Relaxed point defects in La2Al3Ge4 (Cmce)

Each is one defect in a periodic cell, named by the atoms that it adds and removes. Nearby atoms may have rearranged, and its site needn't be the most stable one. Unless it was free, the lattice is the bulk crystal's, which may come from another functional.

One interstitial H atom (Al6Ge8HLa4), relaxed in r2SCAN with the lattice free:
19
Lattice="6.1037 0 0 0 0.0313 7.9783 -9.1556 -7.7953 -8.008" pbc="T T T"
La -3.042 -5.973 -4.703
Ge 0.01 -4.842 -4.436
Ge -7.773 -7.003 -2.039
Ge -4.414 -7.003 -2.039
Al -4.594 -4.412 -1.987
Al -1.489 -4.412 -1.987
H 0.01 -5.14 -1.37
La 3.062 -1.719 -0.711
Ge 0.01 -2.704 -0.395
Al 0.01 -0.094 0.023
Ge -3.042 -4.782 0.391
La -6.093 -5.969 0.644
Al -1.503 -3.281 1.951
Al 1.523 -3.281 1.951
Ge 1.588 -0.733 2.033
Ge 4.536 -0.733 2.033
Al 3.062 -0.007 4.104
Ge -3.042 -2.898 4.396
La 0.01 -1.772 4.629
